Relaxed structures from a DFT study of gaseous Ru(allyl)I(CO)3; name: (allyl)tricarbonyliodoruthenium

They can include metastable forms and fragments. An ion may have rearranged or come apart. Learned potentials proposed many of the starting structures.

The neutral form of Ru(allyl)I(CO)3 (6 C, 5 H, 1 I, 3 O and 1 Ru atoms, singlet), relaxed in ωB97X-D3(BJ):
16
pbc="F F F"
Ru 0.175 -0.19 0.523
C 0.864 0.531 -1.476
C -0.539 0.352 -1.499
C -1.399 0.966 -0.56
H 1.293 1.506 -1.234
H 1.468 -0.11 -2.124
H -0.935 -0.49 -2.08
H -2.443 0.642 -0.541
H -1.209 1.987 -0.221
I 1.036 2.191 1.527
C -0.78 -0.27 2.205
O -1.361 -0.292 3.181
C 1.918 -0.788 1.116
O 2.953 -1.123 1.441
C -0.364 -1.925 0.01
O -0.679 -2.986 -0.268

The cation of Ru(allyl)I(CO)3 (6 C, 5 H, 1 I, 3 O and 1 Ru atoms, charge +1, doublet), relaxed in ωB97X-D3(BJ):
16
pbc="F F F"
Ru 0.042 -0.584 0.42
C -0.989 1.076 -0.66
C 0.298 0.884 -1.215
C 1.456 0.986 -0.414
H -1.859 0.833 -1.276
H -1.154 1.863 0.081
H 0.38 0.425 -2.207
H 2.414 0.658 -0.827
H 1.522 1.749 0.367
I 1.733 -2.01 1.714
C -1.705 -1.368 0.859
O -2.729 -1.781 1.092
C 0.26 -1.871 -1.056
O 0.402 -2.637 -1.871
C -0.026 0.571 2.031
O -0.045 1.205 2.962

The anion of Ru(allyl)I(CO)3 (6 C, 5 H, 1 I, 3 O and 1 Ru atoms, charge -1, doublet), relaxed in ωB97X-D3(BJ):
16
pbc="F F F"
Ru 0.309 -0.417 1.016
C 0.557 0.369 -0.992
C -0.806 0.526 -1.558
C -1.544 1.65 -1.6
H 1.076 1.336 -0.913
H 1.159 -0.31 -1.62
H -1.268 -0.395 -1.948
H -2.566 1.645 -1.995
H -1.161 2.593 -1.195
I 0.224 2.154 1.912
C -0.163 -0.921 2.819
O -0.432 -1.228 3.892
C 2.155 -0.809 1.112
O 3.252 -1.161 1.127
C -0.267 -2.009 0.219
O -0.525 -3.022 -0.275
